Relaxed crystal structures

Tl5Ag4Te4 (I4/m), relaxed in r2SCAN+rVV10:
{"group": "I4/m", "cell": {"a": 12.694, "c": 4.568}, "sites": [["Tl", "2a", 0, 0, 0], ["Tl", "8h", 0.3071, 0.387, 0], ["Ag", "8h", 0.09, 0.57, 0], ["Te", "8h", 0.0728, 0.2755, 0]]}

Tl5Ag4Te4 (C2/m), relaxed in r2SCAN+rVV10:
{"group": "C2/m", "cell": {"a": 17.165, "b": 4.618, "c": 9.439, "beta": 85.74}, "sites": [["Tl", "2a", 0, 0, 0], ["Tl", "4i", 0.5463, 0, 0.337], ["Tl", "4i", 0.6415, 0, 0.906], ["Ag", "4i", 0.7379, 0, 0.257], ["Ag", "4i", 0.7197, 0, 0.5725], ["Te", "4i", 0.164, 0, 0.1686], ["Te", "4i", 0.1198, 0, 0.6179]]}

Ag2GeTeS2 (Imm2), relaxed in r2SCAN+rVV10:
{"group": "Imm2", "cell": {"a": 4.113, "b": 11.938, "c": 6.065}, "sites": [["Ag", "4d", 0, 0.3204, 0], ["Ge", "2a", 0, 0, 0.0779], ["Te", "2b", 0, 0.5, 0.3006], ["S", "4d", 0, 0.1577, 0.2643]]}

Ag8BiTe6 (R-3), relaxed in r2SCAN+rVV10:
{"group": "R-3", "cell": {"a": 7.585, "c": 23.131}, "sites": [["Ag", "6c", 0, 0, 0.4325], ["Ag", "18f", 0.0318, 0.259, 0.1405], ["Bi", "3a", 0, 0, 0], ["Te", "18f", 0.0012, 0.7054, 0.7378]]}

Ag8ZrTe6 (R-3), relaxed in r2SCAN+rVV10:
{"group": "R-3", "cell": {"a": 7.64, "c": 21.814}, "sites": [["Ag", "6c", 0, 0, 0.4333], ["Ag", "18f", 0.0298, 0.2558, 0.1395], ["Zr", "3a", 0, 0, 0], ["Te", "18f", 0.0103, 0.6991, 0.7323]]}

TlAgTe (I4/m), relaxed in r2SCAN+rVV10:
{"group": "I4/m", "cell": {"a": 12.449, "c": 4.583}, "sites": [["Tl", "8h", 0.317, 0.4063, 0], ["Ag", "8h", 0.0864, 0.5781, 0], ["Te", "8h", 0.0915, 0.2797, 0]]}

Ag2GeTeS2 (Cc), relaxed in r2SCAN+rVV10:
{"group": "Cc", "cell": {"a": 6.666, "b": 12.994, "c": 6.498, "beta": 92.44}, "sites": [["Ge", "4a", 0, 0.0727, 0], ["Ag", "4a", -0.0856, 0.3529, -0.1103], ["Ag", "4a", 0.0231, 0.7761, 0.035], ["Te", "4a", 0.3803, 0.0712, -0.0004], ["S", "4a", 0.356, 0.4373, 0.1732], ["S", "4a", 0.3886, 0.7152, 0.1431]]}

Ag2GeTeS2 (Cc), relaxed in r2SCAN+rVV10:
{"group": "Cc", "cell": {"a": 6.67, "b": 12.556, "c": 6.916, "beta": 97.51}, "sites": [["Ge", "4a", 0, 0.0859, 0], ["Ag", "4a", -0.1204, 0.3792, -0.112], ["Ag", "4a", 0.0158, 0.7469, 0.0017], ["S", "4a", 0.3307, 0.0698, 0.0386], ["Te", "4a", 0.3224, 0.4211, 0.1395], ["S", "4a", 0.3885, 0.7329, 0.126]]}
